Relaxed structures: I41/amd ScVO4(101) on F-43m ZnS(110)

2 cells of ScVO4(101) on 3 of ZnS(110), with [010] along [1-1-2]; the film is strained by +1.9% and −2.9% in the plane and +0.3% along its normal. The learned potential PET-MAD placed the film on the substrate, for up to three pairs of terminations. DFT then relaxed up to 6 Å on each side of the interface, with the rest of the substrate held and the rest of the film rigid, and the same atoms of each slab alone.

The strained slab of I41/amd ScVO4(101) alone (64 O, 16 Sc and 16 V atoms), relaxed in r2SCAN+rVV10:
96
Lattice="3.7975 5.3705 0 -7.595 5.3705 0 0 0 30.24" pbc="T T F"
O -2.366 2.888 6.736
O -6.516 5.088 6.746
O -0.819 5.088 6.745
O -4.266 8.259 6.737
Sc -5.677 6.878 7.035
Sc 0.019 6.878 7.035
O -3.87 5.596 7.303
O 1.827 5.596 7.303
O 0.339 2.626 7.514
O -1.559 7.997 7.513
V -1.077 3.622 7.552
V -2.976 8.992 7.552
V -3.983 5.683 8.933
V 1.713 5.684 8.933
O -5.408 6.696 9.044
O 0.289 6.696 9.043
O -1.307 3.775 9.253
O -3.205 9.145 9.253
O -0.688 0.913 9.708
O -4.105 4.173 9.714
O 1.591 4.173 9.713
O -2.587 6.284 9.708
Sc 0.689 2.376 10.095
Sc -1.209 7.747 10.095
Sc -2.272 4.46 11.055
Sc -4.17 9.831 11.055
O -3.194 2.656 11.489
O -6.545 5.9 11.494
O -0.848 5.9 11.494
O -5.093 8.027 11.489
O -0.378 3.11 11.707
O -2.277 8.48 11.707
O -3.778 5.579 12.239
O 1.918 5.579 12.239
V -5.187 6.531 12.307
V 0.51 6.531 12.307
V -0.554 3.267 13.392
V -2.452 8.637 13.392
O -1.966 4.214 13.456
O -3.865 9.584 13.456
O -5.433 6.699 13.971
O 0.263 6.699 13.971
O -4.894 3.875 14.24
O 0.802 3.875 14.24
O -0.71 1.811 14.265
O -2.608 7.181 14.265
Sc -3.433 5.299 14.586
Sc 2.264 5.299 14.586
Sc 1.102 2.084 15.667
Sc -0.796 7.455 15.667
O -3.132 3.507 16.018
O -7.321 5.574 15.981
O -1.625 5.574 15.981
O -5.031 8.877 16.018
O -4.489 6.054 16.283
O 1.208 6.054 16.283
O -0.367 3.167 16.792
O -2.265 8.537 16.792
V -1.775 4.119 16.86
V -3.674 9.489 16.86
V -4.737 6.225 17.946
V 0.959 6.225 17.946
O -6.15 7.172 18.01
O -0.454 7.172 18.01
O -2.022 4.287 18.524
O -3.921 9.657 18.524
O -1.491 1.484 18.776
O -4.859 4.737 18.77
O 0.837 4.737 18.77
O -3.39 6.854 18.776
Sc -0.058 2.917 19.19
Sc -1.956 8.288 19.19
Sc -3.039 5.01 20.167
Sc 2.657 5.01 20.167
O -3.946 3.211 20.537
O 1.751 3.211 20.537
O 0.246 1.1 20.55
O -1.652 6.471 20.55
O -1.048 3.614 20.997
O -2.946 8.984 20.997
O -4.533 6.059 21.213
O 1.163 6.059 21.213
V -5.957 7.073 21.325
V -0.261 7.073 21.325
V -1.263 3.759 22.702
V -3.162 9.13 22.702
O -2.677 4.752 22.759
O 3.019 4.752 22.759
O -6.065 7.157 22.955
O -0.369 7.157 22.955
Sc -4.257 5.872 23.212
Sc 1.439 5.872 23.212
O -1.526 2.298 23.512
O -5.674 4.493 23.522
O 0.022 4.493 23.522
O -3.425 7.668 23.512
